Relaxed point defects in LiSrN (Pnma)

Each is one defect in a periodic cell, named by the atoms that it adds and removes. Nearby atoms may have rearranged, and its site needn't be the most stable one. Unless it was free, the lattice is the bulk crystal's, which may come from another functional.

One N vacancy (Li16N15Sr16, charge +1), relaxed in r2SCAN:
47
Lattice="0 7.5228 5.7797 0 7.5228 -5.7797 -9.1224 0 5.7797" pbc="T T T"
Sr -1.549 8.465 -2.936
N -5.313 6.592 -1.572
N -0.759 2.81 -1.299
N -0.757 6.597 -1.325
N -0.757 10.331 -1.323
Li -0.37 4.772 -0.458
Li -0.304 8.463 -0.451
Li -0.368 12.155 -0.457
Sr -3.122 2.81 -0.126
Sr -3.101 6.563 -0.121
Sr -3.099 10.36 -0.122
Sr -5.899 8.457 0.074
N -3.779 4.695 1.584
N -3.792 8.459 1.561
N -3.782 12.224 1.582
Li -4.228 2.825 2.447
Li -4.239 6.577 2.45
Li -4.239 10.345 2.449
Li -4.229 14.096 2.445
Sr -1.459 4.709 2.748
Sr -1.46 8.466 2.707
Sr -1.46 12.212 2.746
Sr -7.659 2.794 3.018
Sr -7.657 6.452 3.119
Sr -7.658 10.468 3.116
Li -4.882 0.937 3.299
Li -4.87 4.689 3.345
Li -4.921 8.461 3.316
Li -4.868 12.229 3.347
N -5.312 2.805 4.207
N -5.345 6.567 4.203
N -5.346 10.358 4.206
N -0.758 6.594 4.48
Li -0.427 8.462 5.217
Sr -3.124 6.589 5.653
Sr -5.993 4.69 5.929
Sr -6.009 8.458 5.905
Sr -5.99 12.233 5.93
Li -8.818 13.945 6.148
Li -8.822 2.981 6.15
Li -8.774 6.599 6.244
Li -8.773 10.327 6.242
N -8.362 4.71 7.091
N -8.35 8.462 7.094
N -8.359 12.213 7.09
N -3.793 8.46 7.358
Sr -7.659 6.606 8.797

One N vacancy (Li16N15Sr16, charge -1, atomic moments summing to 0.6 μB), relaxed in r2SCAN:
47
Lattice="0 7.5228 5.7797 0 7.5228 -5.7797 -9.1224 0 5.7797" pbc="T T T"
Sr -1.613 8.455 -2.915
N -5.25 6.593 -1.564
N -0.818 2.885 -1.386
N -0.777 6.599 -1.287
N -0.775 10.32 -1.294
Li -0.372 4.765 -0.483
Li -0.266 8.458 -0.471
Li -0.373 12.143 -0.484
Sr -3.1 2.797 -0.113
Sr -3.085 6.559 -0.096
Sr -3.091 10.364 -0.094
Sr -5.91 8.46 0.092
Sr -5.983 4.754 0.161
N -3.788 4.695 1.594
N -3.761 8.462 1.586
N -3.789 12.23 1.589
Li -4.262 2.821 2.433
Li -4.261 14.107 2.424
Li -4.198 6.578 2.494
Li -4.203 10.346 2.494
Sr -1.447 4.645 2.727
Sr -1.44 8.462 2.71
Sr -1.452 12.274 2.726
Sr -7.646 2.778 3.043
Sr -7.665 6.488 3.113
Sr -7.633 10.47 3.15
Li -4.89 0.94 3.321
Li -5.021 8.462 3.269
Li -4.842 4.685 3.371
Li -4.826 12.248 3.376
N -5.259 2.807 4.221
N -5.326 6.508 4.229
N -5.303 10.422 4.244
N -0.839 6.506 4.357
Li -0.38 8.457 5.199
Sr -3.085 6.614 5.663
Sr -5.988 4.662 5.934
Sr -6.027 8.461 5.857
Li -8.84 2.937 6.126
Li -8.886 13.978 6.126
Li -8.775 6.581 6.256
Li -8.771 10.328 6.254
N -8.355 12.195 7.048
N -8.354 4.703 7.055
N -8.316 8.457 7.087
N -3.891 8.47 7.36
Sr -7.657 6.621 8.826

One N vacancy (Li16N15Sr16, charge +2, atomic moments summing to 0.3 μB), relaxed in r2SCAN:
47
Lattice="0 7.5228 5.7797 0 7.5228 -5.7797 -9.1224 0 5.7797" pbc="T T T"
Sr -1.559 8.456 -2.941
N -5.322 6.602 -1.562
N -0.739 2.8 -1.272
N -0.75 6.603 -1.34
N -0.75 10.321 -1.341
Li -0.389 4.796 -0.462
Li -0.304 8.462 -0.462
Li -0.387 12.128 -0.461
Sr -3.128 2.812 -0.121
Sr -3.102 6.568 -0.126
Sr -3.104 10.36 -0.127
Sr -5.914 8.46 0.07
N -3.77 4.698 1.594
N -3.817 8.462 1.552
N -3.771 12.227 1.592
Li -4.253 6.574 2.445
Li -4.253 10.348 2.444
Li -4.222 2.825 2.454
Li -4.222 14.098 2.454
Sr -1.478 8.459 2.671
Sr -1.458 12.21 2.75
Sr -1.459 4.723 2.751
Sr -7.65 2.789 3.008
Sr -7.649 6.435 3.148
Sr -7.646 10.487 3.149
Li -4.883 0.938 3.3
Li -4.91 8.462 3.328
Li -4.864 4.687 3.352
Li -4.863 12.235 3.353
N -5.322 2.796 4.217
N -5.349 6.563 4.208
N -5.349 10.358 4.208
N -0.736 6.603 4.506
Li -0.468 8.463 5.154
Sr -3.125 6.591 5.66
Sr -5.976 4.682 5.946
Sr -6.011 8.46 5.915
Sr -5.975 12.231 5.945
Li -8.815 3.044 6.121
Li -8.814 13.88 6.12
Li -8.767 6.604 6.239
Li -8.768 10.318 6.237
N -8.355 4.699 7.094
N -8.363 8.461 7.093
N -8.352 12.222 7.09
N -3.781 8.463 7.366
Sr -7.65 6.61 8.788

One N vacancy (Li16N15Sr16, charge -2, atomic moments summing to 0.3 μB), relaxed in r2SCAN:
47
Lattice="0 7.5228 5.7797 0 7.5228 -5.7797 -9.1224 0 5.7797" pbc="T T T"
Sr -1.657 8.465 -2.894
N -5.226 6.573 -1.581
N -0.803 2.905 -1.396
N -0.776 6.599 -1.29
N -0.81 10.335 -1.27
Li -0.368 4.768 -0.47
Li -0.258 8.475 -0.487
Li -0.385 12.149 -0.478
Sr -3.081 2.791 -0.117
Sr -3.068 6.546 -0.096
Sr -3.094 10.359 -0.084
Sr -5.897 8.465 0.095
Sr -5.979 4.742 0.161
N -3.789 4.681 1.574
N -3.73 8.433 1.583
N -3.778 12.231 1.577
Li -4.276 2.811 2.402
Li -4.266 14.097 2.408
Li -4.183 6.562 2.482
Li -4.253 10.337 2.463
Sr -1.45 4.645 2.726
Sr -1.431 8.461 2.72
Sr -1.448 12.275 2.725
Sr -7.633 2.767 3.056
Sr -7.671 6.474 3.127
Sr -7.602 10.469 3.138
Li -4.89 0.928 3.311
Li -5.007 8.446 3.265
Li -4.837 4.674 3.371
Li -4.809 12.238 3.375
N -5.232 2.796 4.187
N -5.31 6.497 4.213
N -5.29 10.419 4.258
N -0.856 6.505 4.365
Li -0.381 8.481 5.236
Sr -3.094 6.608 5.654
Sr -6.037 8.456 5.844
Sr -6.014 4.648 5.958
Li -8.884 13.989 6.124
Li -8.812 2.944 6.18
Li -8.802 6.605 6.264
Li -8.775 10.341 6.259
N -8.356 12.206 7.049
N -8.392 4.786 7.077
N -8.321 8.474 7.094
N -3.915 8.458 7.339
Sr -7.668 6.635 8.83

One Sr vacancy (Li16N16Sr15, charge -2), loosely relaxed in r2SCAN:
47
Lattice="0 7.5228 5.7797 0 7.5228 -5.7797 -9.1224 0 5.7797" pbc="T T T"
Sr -1.487 8.462 -3.014
N -5.339 6.53 -1.614
N -0.745 2.851 -1.362
N -0.746 6.583 -1.322
N -0.75 10.351 -1.32
Li -5.613 8.459 -0.951
Li -0.324 4.706 -0.462
Li -0.302 8.467 -0.467
Li -0.319 12.225 -0.465
Li -0.41 0.933 -0.422
Sr -3.104 2.893 -0.154
Sr -3.157 6.671 -0.136
Sr -3.164 10.26 -0.134
N -8.604 8.464 1.366
N -3.721 4.807 1.476
N -3.725 12.132 1.478
N -3.591 8.468 1.63
Li -4.198 6.592 2.42
Li -4.196 10.341 2.419
Li -4.4 2.276 2.597
Li -4.387 14.621 2.578
Sr -1.427 4.697 2.723
Sr -1.376 8.462 2.749
Sr -1.433 12.244 2.735
Sr -7.645 6.632 2.908
Sr -7.646 10.303 2.902
Sr -7.649 2.821 3.014
Li -4.809 4.583 3.192
Li -4.851 8.472 3.23
Li -4.812 12.34 3.195
N -5.335 6.573 4.141
N -5.332 10.351 4.145
N -5.346 2.875 4.17
N -0.741 6.558 4.424
Sr -3.116 6.538 5.62
Sr -5.964 8.448 5.806
Sr -5.987 4.647 5.859
Sr -5.982 12.287 5.857
Li -8.755 2.768 6.161
Li -8.745 6.581 6.184
Li -8.743 10.351 6.183
Li -8.746 14.154 6.163
N -8.289 8.465 7.047
N -8.332 4.703 7.067
N -3.689 8.467 7.113
N -8.331 12.227 7.07
Sr -7.646 6.578 8.786

One Sr vacancy (Li16N16Sr15, charge -1, atomic moments summing to 0.7 μB), loosely relaxed in r2SCAN:
47
Lattice="0 7.5228 5.7797 0 7.5228 -5.7797 -9.1224 0 5.7797" pbc="T T T"
Sr -1.486 8.458 -3.03
N -5.321 6.534 -1.607
N -0.74 2.834 -1.379
N -0.764 6.581 -1.316
N -0.769 10.354 -1.315
Li -5.612 8.458 -1.048
Li -0.323 4.702 -0.469
Li -0.312 8.468 -0.47
Li -0.319 12.234 -0.47
Li -0.4 0.94 -0.426
Sr -3.142 6.647 -0.162
Sr -3.145 10.288 -0.159
Sr -3.099 2.886 -0.141
N -8.588 8.469 1.372
N -3.722 4.823 1.475
N -3.731 12.117 1.477
N -3.602 8.467 1.676
Li -4.207 6.57 2.433
Li -4.208 10.362 2.435
Li -4.392 2.269 2.588
Li -4.378 14.617 2.569
Sr -1.435 4.672 2.717
Sr -1.388 8.464 2.75
Sr -1.439 12.273 2.717
Sr -7.653 6.609 2.925
Sr -7.65 10.318 2.923
Sr -7.645 2.818 3.001
Li -4.801 4.583 3.198
Li -4.809 12.339 3.207
Li -4.863 8.467 3.301
N -5.318 6.59 4.14
N -5.319 10.336 4.142
N -5.329 2.869 4.176
N -0.736 6.578 4.405
Sr -3.098 6.528 5.633
Sr -5.981 8.458 5.839
Sr -5.986 4.65 5.852
Sr -5.98 12.288 5.851
Li -8.742 2.77 6.161
Li -8.764 6.575 6.191
Li -8.763 10.36 6.192
Li -8.735 14.161 6.162
N -8.327 4.7 7.058
N -8.326 8.467 7.062
N -3.694 8.463 7.108
N -8.324 12.23 7.062
Sr -7.64 6.577 8.775

One interstitial N atom (Li16N17Sr16, charge +1, atomic moments summing to 1.2 μB), relaxed in r2SCAN:
49
Lattice="0 7.5228 5.7797 0 7.5228 -5.7797 -9.1224 0 5.7797" pbc="T T T"
Sr -1.42 8.467 -2.995
N -5.298 6.534 -1.594
N -0.744 2.822 -1.299
N -0.794 6.595 -1.262
N -0.795 10.353 -1.255
Li -0.327 0.95 -0.391
Li -0.325 4.718 -0.392
Li -0.354 8.472 -0.407
Li -0.336 12.231 -0.391
Sr -3.069 2.816 -0.171
Sr -3.108 6.552 -0.088
Sr -3.102 10.358 -0.07
Sr -6.025 8.405 0.211
N -8.31 8.455 1.352
N -3.812 8.453 1.57
N -3.73 12.185 1.621
N -3.847 4.645 1.673
Li -4.114 2.741 2.299
Li -4.237 6.589 2.478
Li -4.242 10.339 2.451
Li -4.071 13.993 2.48
Sr -1.461 4.703 2.821
Sr -1.461 8.46 2.795
Sr -1.424 12.236 2.795
Sr -7.737 2.829 3.025
Sr -7.681 6.588 3.083
Sr -7.683 10.344 3.06
Li -4.844 0.71 3.195
Li -4.904 8.473 3.348
Li -4.944 4.777 3.412
Li -4.864 12.191 3.397
N -5.183 2.44 3.913
N -5.335 6.627 4.24
N -5.316 10.349 4.22
N -0.768 6.6 4.525
N -5.686 3.249 4.752
Sr -3.081 6.556 5.656
Sr -6.008 8.529 5.914
Sr -6.014 12.222 5.929
Li -8.725 2.851 6.236
Li -8.795 10.344 6.241
Sr -6.065 5.08 6.253
Li -8.855 6.613 6.296
Li -8.792 14.108 6.28
N -8.356 8.471 7.139
N -8.33 12.211 7.135
N -8.416 4.734 7.181
N -3.734 8.406 7.314
Sr -7.722 6.609 8.888

One interstitial N atom (Li16N17Sr16, charge +3), loosely relaxed in r2SCAN:
49
Lattice="0 7.5228 5.7797 0 7.5228 -5.7797 -9.1224 0 5.7797" pbc="T T T"
Sr -1.423 8.46 -3.013
N -5.317 6.587 -1.6
N -0.75 2.816 -1.308
N -0.809 6.585 -1.266
N -0.775 10.343 -1.259
Li -0.313 0.94 -0.397
Li -0.327 4.709 -0.414
Li -0.344 8.464 -0.422
Li -0.331 12.211 -0.401
Sr -3.111 6.556 -0.093
Sr -3.044 10.321 -0.036
Sr -6.035 8.371 0.263
N -8.311 8.44 1.35
N -3.821 8.438 1.589
N -3.742 12.174 1.612
N -3.857 4.63 1.684
Li -4.09 2.731 2.249
Li -4.26 10.33 2.438
Li -4.225 6.588 2.472
Li -4.066 14.025 2.489
Sr -1.44 4.679 2.817
Sr -1.463 8.449 2.778
Sr -1.429 12.224 2.776
Sr -7.76 2.842 3.053
Sr -7.698 6.556 3.092
Sr -7.681 10.341 3.053
Li -4.856 0.762 3.174
Li -4.895 8.472 3.345
Li -4.915 4.787 3.382
Li -4.869 12.2 3.398
N -5.173 2.56 3.923
N -5.312 10.36 4.216
N -5.338 6.571 4.255
N -0.785 6.58 4.527
N -5.626 3.317 4.768
Sr -3.075 6.543 5.643
Sr -3.068 10.314 5.563
Sr -6.022 8.568 5.913
Sr -6.03 12.218 5.947
Li -8.728 2.842 6.236
Li -8.786 10.331 6.247
Sr -6.071 5.181 6.343
Li -8.87 6.61 6.289
Li -8.805 14.095 6.288
N -8.412 4.716 7.142
N -8.328 8.457 7.15
N -8.337 12.202 7.139
N -3.766 8.402 7.314
Sr -7.754 6.608 8.933

One interstitial N atom (Li16N17Sr16, charge -1), loosely relaxed in r2SCAN:
49
Lattice="0 7.5228 5.7797 0 7.5228 -5.7797 -9.1224 0 5.7797" pbc="T T T"
Sr -1.524 8.404 -3.028
N -5.381 6.571 -1.592
N -0.633 2.823 -1.451
N -0.801 6.571 -1.398
N -0.897 10.345 -1.34
Li -0.304 4.728 -0.555
Li -0.384 8.468 -0.488
Li -0.385 12.226 -0.489
Sr -3.156 6.52 -0.177
Sr -3.188 10.346 -0.194
Sr -2.799 2.827 0.065
Sr -6.059 8.458 0.127
N -8.481 8.441 1.209
N -3.805 8.42 1.469
N -3.796 12.267 1.471
N -3.822 4.711 1.615
Li -4.295 2.819 2.432
Li -4.279 6.585 2.407
Li -4.229 10.343 2.369
Li -4.281 14.099 2.409
Sr -1.5 8.501 2.7
Sr -1.495 12.182 2.712
Sr -1.519 4.777 2.75
Sr -7.654 2.825 2.905
Sr -7.69 6.599 2.946
Sr -7.961 10.346 2.851
Li -4.946 0.922 3.321
Li -4.946 4.718 3.32
Li -4.865 8.527 3.276
Li -4.86 12.158 3.279
N -5.815 10.344 3.754
N -5.398 2.817 4.192
N -5.38 6.591 4.185
N -0.807 6.601 4.386
N -4.563 10.344 4.374
Li -0.305 8.441 5.223
Sr -3.17 6.642 5.593
Sr -5.972 8.575 5.769
Sr -5.976 12.101 5.776
Sr -6.051 4.706 5.901
Li -8.772 2.82 6.051
Li -8.825 6.597 6.148
Li -8.802 10.346 6.118
Li -8.825 14.096 6.149
N -8.478 4.727 6.989
N -8.342 8.455 6.994
N -8.349 12.24 6.994
N -3.822 8.45 7.396
Sr -7.697 6.568 8.722

One interstitial N atom (Li16N17Sr16, charge -3), relaxed in r2SCAN:
49
Lattice="0 7.5228 5.7797 0 7.5228 -5.7797 -9.1224 0 5.7797" pbc="T T T"
Sr -1.497 8.481 -2.967
N -0.676 2.825 -1.305
N -0.775 6.584 -1.321
N -0.93 10.348 -1.215
Li -0.366 0.956 -0.406
Li -0.366 4.693 -0.405
Li -0.434 8.489 -0.402
Li -0.437 12.206 -0.401
Sr -3.112 6.536 -0.171
Sr -3.054 2.826 -0.106
Sr -3.319 10.345 -0.053
Sr -6.108 8.522 0.182
N -8.568 8.351 1.357
N -3.532 8.29 1.534
N -5.901 10.347 1.515
N -3.537 12.399 1.521
N -3.759 4.696 1.553
Li -4.25 2.821 2.381
Li -4.149 6.584 2.428
Li -4.302 10.331 2.419
Li -4.137 14.104 2.429
Sr -1.393 8.46 2.748
Sr -1.493 4.69 2.812
Sr -1.397 12.232 2.752
Sr -7.662 2.822 2.964
Sr -7.711 6.586 3.005
Sr -7.573 10.34 3.057
Li -4.967 8.533 3.185
Li -4.961 12.153 3.163
Li -4.93 0.93 3.295
Li -4.935 4.712 3.293
N -5.374 2.821 3.994
N -5.348 6.634 4.076
N -5.337 14.043 4.073
N -0.774 6.586 4.456
N -5.235 10.329 4.498
Sr -3.11 6.631 5.601
Sr -5.952 8.416 5.912
Sr -5.949 12.259 5.903
Sr -6.096 4.645 5.963
Li -8.849 6.603 6.22
Li -8.79 10.347 6.188
Li -8.855 14.088 6.221
Li -8.685 2.824 6.314
N -8.573 4.826 7.136
N -8.33 8.476 7.058
N -8.334 12.217 7.057
N -3.755 8.472 7.335
Sr -7.71 6.577 8.786

One interstitial N atom (Li16N17Sr16, charge +2, atomic moments summing to 0.5 μB), relaxed in r2SCAN:
49
Lattice="0 7.5228 5.7797 0 7.5228 -5.7797 -9.1224 0 5.7797" pbc="T T T"
Sr -1.425 8.462 -3.007
N -5.314 6.534 -1.604
N -0.739 2.823 -1.302
N -0.794 6.585 -1.26
N -0.786 10.352 -1.262
Li -0.326 0.95 -0.391
Li -0.327 4.71 -0.406
Li -0.35 8.47 -0.413
Li -0.337 12.221 -0.396
Sr -3.07 2.813 -0.184
Sr -3.113 6.559 -0.096
Sr -3.084 10.338 -0.064
Sr -6.023 8.405 0.225
N -8.316 8.444 1.353
N -3.812 8.45 1.575
N -3.731 12.194 1.612
N -3.842 4.651 1.68
Li -4.114 2.743 2.294
Li -4.25 10.336 2.446
Li -4.231 6.59 2.478
Li -4.075 14.011 2.475
Sr -1.457 4.692 2.801
Sr -1.474 8.461 2.785
Sr -1.432 12.238 2.784
Sr -7.742 2.831 3.037
Sr -7.68 6.572 3.099
Sr -7.676 10.337 3.063
Li -4.846 0.721 3.199
Li -4.94 4.778 3.411
Li -4.894 8.476 3.354
Li -4.874 12.192 3.396
N -5.182 2.457 3.928
N -5.342 6.618 4.246
N -5.316 10.355 4.214
N -0.774 6.588 4.527
N -5.675 3.256 4.768
Sr -3.087 6.568 5.636
Sr -6.004 8.541 5.916
Sr -6.013 12.226 5.932
Li -8.721 2.84 6.235
Li -8.797 10.336 6.244
Sr -6.057 5.101 6.277
Li -8.853 6.617 6.293
Li -8.789 14.105 6.285
N -8.354 8.463 7.146
N -8.337 12.21 7.134
N -8.402 4.733 7.159
N -3.743 8.405 7.317
Sr -7.727 6.624 8.922

One interstitial N atom (Li16N17Sr16, charge -2, atomic moments summing to 0.7 μB), relaxed in r2SCAN:
49
Lattice="0 7.5228 5.7797 0 7.5228 -5.7797 -9.1224 0 5.7797" pbc="T T T"
Sr -1.529 8.451 -2.983
N -0.724 2.822 -1.322
N -0.768 6.591 -1.324
N -0.909 10.348 -1.252
Li -0.363 0.935 -0.433
Li -0.367 4.712 -0.432
Li -0.423 8.473 -0.413
Li -0.427 12.219 -0.411
Sr -3.116 6.532 -0.168
Sr -3.066 2.826 -0.102
Sr -3.226 10.349 -0.091
Sr -6.067 8.56 0.225
N -8.552 8.405 1.337
N -3.509 8.298 1.531
N -3.501 12.396 1.514
N -3.819 4.682 1.565
N -5.782 10.36 1.78
Li -4.278 2.821 2.429
Li -4.026 10.324 2.389
Li -4.174 6.606 2.455
Li -4.168 14.077 2.457
Sr -1.369 8.446 2.742
Sr -1.373 12.246 2.745
Sr -1.528 4.719 2.797
Sr -7.654 2.816 2.977
Sr -7.704 6.598 3.003
Sr -7.75 10.339 3.037
Li -4.998 8.636 3.123
Li -5 12.027 3.1
Li -4.96 0.917 3.318
Li -4.963 4.726 3.314
N -5.387 2.823 4.129
N -5.378 6.608 4.124
N -5.37 14.08 4.124
N -5.195 10.336 4.353
N -0.763 6.58 4.452
Sr -3.113 6.647 5.605
Sr -5.973 8.427 5.874
Sr -5.972 12.255 5.867
Sr -6.059 4.609 5.998
Li -8.828 2.825 6.247
Li -8.827 6.59 6.207
Li -8.794 10.346 6.195
Li -8.826 14.097 6.207
N -8.313 8.472 7.049
N -8.562 4.762 7.115
N -8.314 12.217 7.051
N -3.814 8.491 7.346
Sr -7.701 6.568 8.781

One interstitial Li atom (Li17N16Sr16, charge +1), relaxed in r2SCAN:
49
Lattice="0 7.5228 5.7797 0 7.5228 -5.7797 -9.1224 0 5.7797" pbc="T T T"
Sr -1.505 8.466 -3.016
N -5.434 6.565 -1.588
N -0.797 6.674 -1.269
N -0.792 10.26 -1.274
N -0.794 2.865 -1.244
Li -0.359 4.729 -0.42
Li -0.357 12.202 -0.422
Li -0.303 0.941 -0.328
Sr -3.213 6.438 -0.24
Sr -3.205 10.495 -0.24
Sr -3.142 2.812 -0.096
Sr -5.986 8.454 0.139
Li -1.449 8.457 0.343
N -8.324 8.463 1.357
N -3.506 8.466 1.37
N -3.838 4.676 1.572
N -3.836 12.253 1.574
Li -4.323 2.825 2.444
Li -4.153 6.568 2.404
Li -4.151 10.357 2.405
Li -4.323 14.102 2.443
Sr -1.476 4.701 2.765
Sr -1.476 12.234 2.765
Sr -7.742 2.796 3.02
Sr -7.669 6.541 2.983
Sr -1.498 8.467 2.996
Sr -7.667 10.383 2.982
Li -4.955 0.942 3.333
Li -4.959 4.734 3.292
Li -4.902 8.464 3.316
Li -4.96 12.193 3.291
N -5.305 6.628 4.145
N -5.304 10.298 4.148
N -5.433 2.838 4.195
N -0.794 6.545 4.536
Li -8.976 8.467 5.016
Sr -3.146 6.6 5.685
Sr -6.073 4.748 5.889
Sr -6.016 8.453 5.904
Sr -6.073 12.19 5.889
Li -8.803 2.859 6.233
Li -8.801 14.068 6.234
Li -8.899 6.593 6.269
Li -8.902 10.335 6.27
N -8.572 8.465 7.05
N -8.388 4.727 7.114
N -8.389 12.201 7.114
N -3.874 8.467 7.366
Sr -7.743 6.608 8.799

One interstitial Sr atom (Li16N16Sr17, charge +2), loosely relaxed in r2SCAN:
49
Lattice="0 7.5228 5.7797 0 7.5228 -5.7797 -9.1224 0 5.7797" pbc="T T T"
Sr -1.441 8.48 -3.032
N -5.313 6.597 -1.572
N -0.879 2.792 -1.429
N -0.756 6.612 -1.3
N -0.597 10.311 -1.334
Li -0.143 8.369 -0.586
Li -0.23 12.25 -0.557
Li -0.339 0.844 -0.421
Li -0.341 4.728 -0.44
Sr -3.401 10.36 -0.273
Sr -3.195 2.817 -0.11
Sr -3.087 6.655 -0.076
Sr -6.067 8.423 0.108
Sr -5.932 4.83 0.22
Sr -0.821 10.251 1.111
N -8.393 8.388 1.25
N -3.753 4.725 1.613
N -3.824 8.537 1.589
N -3.845 12.161 1.599
Li -4.284 2.821 2.424
Li -4.221 10.344 2.443
Li -4.251 6.599 2.481
Li -4.258 14.08 2.488
Sr -1.438 4.629 2.749
Sr -7.651 10.294 2.788
Sr -7.688 6.545 3.009
Sr -1.644 8.215 3.014
Sr -1.615 12.405 2.963
Sr -7.651 2.77 3.081
Li -4.895 0.92 3.326
Li -4.895 4.72 3.334
Li -5.021 8.477 3.369
Li -5.018 12.206 3.368
N -5.414 2.83 4.178
N -5.327 6.578 4.201
N -5.613 10.356 4.385
N -0.788 6.483 4.51
Li -7.823 10.446 5.525
Sr -3.118 6.509 5.716
Sr -6.089 4.734 5.888
Sr -5.98 8.345 6.001
Li -8.904 2.793 6.112
Li -8.853 6.568 6.274
Li -8.832 14.032 6.252
N -8.411 4.68 7.03
N -8.331 12.139 7.043
N -8.361 8.403 7.108
N -3.767 8.45 7.387
Sr -7.695 6.541 8.819

N in place of one Li atom (Li15N17Sr16, charge +2), loosely relaxed in r2SCAN:
48
Lattice="0 7.5228 5.7797 0 7.5228 -5.7797 -9.1224 0 5.7797" pbc="T T T"
Sr -1.409 8.498 -2.994
N -0.68 6.583 -1.35
N -0.664 10.382 -1.352
N -0.843 2.845 -1.272
Li -0.305 4.711 -0.461
Li -0.29 12.238 -0.466
Li -0.341 0.956 -0.45
Li -0.342 8.482 -0.408
Sr -3.088 6.535 -0.229
Sr -3.078 10.408 -0.201
Sr -6.001 8.488 0.06
N -3.673 8.454 1.216
N -8.336 8.479 1.299
N -3.852 4.698 1.516
N -3.837 12.251 1.538
N -3.769 0.965 1.655
Li -4.231 2.826 2.433
Li -4.201 6.973 2.396
Li -4.248 9.903 2.411
Li -4.196 14.189 2.449
Sr -1.426 4.704 2.721
Sr -1.437 12.228 2.745
Sr -1.521 8.471 2.764
Sr -7.684 6.686 3.001
Sr -7.651 10.27 2.991
Sr -7.757 2.874 3.088
Li -4.871 12.38 3.135
Li -4.824 4.691 3.203
Li -4.849 0.982 3.396
N -4.63 8.263 4.117
N -5.301 9.42 4.148
N -5.371 2.944 4.161
N -5.257 7.075 4.245
N -5.39 14.03 4.15
N -0.808 6.573 4.493
Sr -3.108 10.25 5.638
Sr -3.026 6.659 5.696
Sr -6.009 4.732 5.893
Sr -6.042 12.252 5.95
Li -8.8 2.835 6.224
Li -8.816 6.588 6.237
Li -8.801 10.362 6.241
Li -8.795 14.123 6.224
Sr -6.136 8.401 6.33
N -8.277 4.695 7.082
N -8.301 12.266 7.104
N -8.444 8.483 7.184
Sr -7.766 6.56 8.857

N in place of one Li atom (Li15N17Sr16, charge -2), loosely relaxed in r2SCAN:
48
Lattice="0 7.5228 5.7797 0 7.5228 -5.7797 -9.1224 0 5.7797" pbc="T T T"
Sr -1.448 8.408 -3.034
N -5.308 6.569 -1.571
N -0.687 10.287 -1.367
N -0.742 2.762 -1.332
N -0.753 6.519 -1.309
Li -0.289 12.179 -0.453
Li -0.331 4.626 -0.44
Li -0.396 8.406 -0.402
Sr -3.055 10.369 -0.286
Sr -3.089 6.462 -0.044
Sr -5.915 8.41 0.131
Sr -5.997 4.823 0.329
N -3.521 8.521 1.243
N -8.369 8.395 1.29
N -3.6 4.45 1.521
N -3.798 12.146 1.603
Li -4.106 10.162 2.25
Li -4.259 2.774 2.431
Li -4.222 14.014 2.444
Sr -1.364 4.64 2.711
Sr -1.438 8.386 2.708
Sr -1.449 12.17 2.769
Sr -7.65 2.756 2.988
Sr -7.571 10.269 3.03
Li -4.638 5.042 3.093
Sr -7.69 6.564 3.066
Li -4.676 7.931 3.072
Li -4.867 0.848 3.312
Li -4.92 12.187 3.411
N -5.162 9.607 3.76
N -5.36 2.636 4.171
N -5.407 6.371 4.281
N -0.757 6.518 4.46
N -5.563 10.681 4.597
Li -0.323 8.406 5.304
Sr -3.143 6.518 5.628
Sr -3.194 10.21 5.561
Sr -5.982 4.535 5.826
Sr -5.993 8.418 5.817
Li -8.772 2.742 6.219
Li -8.723 6.515 6.198
Li -8.679 10.297 6.16
Li -8.819 14.07 6.244
N -8.305 4.632 7.068
N -8.344 8.382 7.096
N -8.412 12.211 7.135
N -3.773 8.326 7.321
Sr -7.622 6.519 8.794

N in place of one Li atom (Li15N17Sr16, charge +1, atomic moments summing to 0.6 μB), loosely relaxed in r2SCAN:
48
Lattice="0 7.5228 5.7797 0 7.5228 -5.7797 -9.1224 0 5.7797" pbc="T T T"
Sr -1.419 8.508 -2.976
N -0.852 2.844 -1.283
N -0.684 6.592 -1.338
N -0.67 10.392 -1.34
Li -0.338 0.969 -0.46
Li -0.321 4.711 -0.458
Li -0.292 12.255 -0.465
Li -0.363 8.49 -0.391
Sr -3.077 6.501 -0.216
Sr -3.071 10.44 -0.185
Sr -5.998 8.508 0.059
Sr -6.049 4.768 0.211
N -3.632 8.452 1.166
N -8.356 8.499 1.294
N -3.838 4.653 1.497
N -3.822 12.287 1.547
N -3.757 0.972 1.692
Li -4.243 2.854 2.436
Li -4.234 7.068 2.447
Li -4.3 9.784 2.431
Li -4.206 14.192 2.457
Sr -1.435 4.699 2.718
Sr -1.505 8.465 2.749
Sr -1.445 12.249 2.752
Sr -7.665 6.72 3.021
Sr -7.624 10.286 3.005
Sr -7.732 2.868 3.072
Li -4.856 12.348 3.144
Li -4.796 4.791 3.222
Li -4.836 1 3.393
N -5.414 9.311 4.015
N -5.364 2.949 4.17
N -4.607 8.175 4.179
N -5.386 14.028 4.166
N -5.239 6.896 4.261
N -0.782 6.581 4.478
Sr -3.174 10.208 5.595
Sr -3.032 6.68 5.693
Sr -5.998 4.755 5.882
Li -8.809 2.844 6.233
Li -8.803 6.591 6.227
Sr -6.103 8.376 6.245
Li -8.781 10.373 6.232
Li -8.8 14.142 6.234
N -8.291 4.707 7.078
N -8.316 12.288 7.122
N -8.424 8.494 7.176
Sr -7.741 6.578 8.837
